Relaxed structures from a DFT study of a (001) superlattice of rutile TiO2 and ZrO2; 2 and 2 cation planes in turn, stress-free

They can include metastable forms, forms that only their symmetry keeps from distorting, and reference structures, such as a clean host or a free molecule. Many lattices were held, and may come from another functional. Learned potentials proposed many of the starting structures, and made any amorphous part.

A crystal, started in the rutile structure (TiZrO4), relaxed in PBEsol with the lattice free:
{"group": "I-4", "cell": {"a": 6.688, "c": 12.386}, "sites": [["O", "8g", 0.0514, 0.2512, 0.6931], ["O", "8g", 0.052, 0.2486, 0.197], ["O", "8g", 0.0587, 0.2481, 0.9297], ["O", "8g", 0.0616, 0.2511, 0.4311], ["Ti", "8g", 0.2337, 0.7587, 0.6903], ["Zr", "8g", 0.2389, 0.2504, 0.0646]]}

A crystal, started in the rutile structure (TiZrO4), relaxed in r2SCAN+rVV10 with the lattice free:
{"group": "I-4", "cell": {"a": 6.678, "c": 12.44}, "sites": [["O", "8g", 0.0506, 0.2511, 0.6935], ["O", "8g", 0.0511, 0.2488, 0.1966], ["O", "8g", 0.0594, 0.2485, 0.9298], ["O", "8g", 0.0616, 0.251, 0.4308], ["Ti", "8g", 0.2375, 0.7571, 0.6904], ["Zr", "8g", 0.2413, 0.2501, 0.0649]]}

A crystal, started in the rutile structure (TiZrO4), relaxed in LDA with the lattice free:
{"group": "I-4", "cell": {"a": 6.623, "c": 12.313}, "sites": [["O", "8g", 0.0501, 0.2492, 0.1965], ["O", "8g", 0.0508, 0.2508, 0.6939], ["O", "8g", 0.0592, 0.2485, 0.9295], ["O", "8g", 0.0615, 0.2513, 0.4308], ["Ti", "8g", 0.2412, 0.7545, 0.6906], ["Zr", "8g", 0.2428, 0.2508, 0.0647]]}
